Relaxed crystal structures

ErCuO2 (R-3m), relaxed in r2SCANh:
{"group": "R-3m", "cell": {"a": 3.466, "c": 17.007}, "sites": [["Er", "3a", 0, 0, 0], ["Cu", "3b", 0, 0, 0.5], ["O", "6c", 0, 0, 0.3935]]}

AgInO2 (R-3m), relaxed in r2SCANh:
{"group": "R-3m", "cell": {"a": 3.276, "c": 18.903}, "sites": [["Ag", "3a", 0, 0, 0], ["In", "3b", 0, 0, 0.5], ["O", "6c", 0, 0, 0.1101]]}
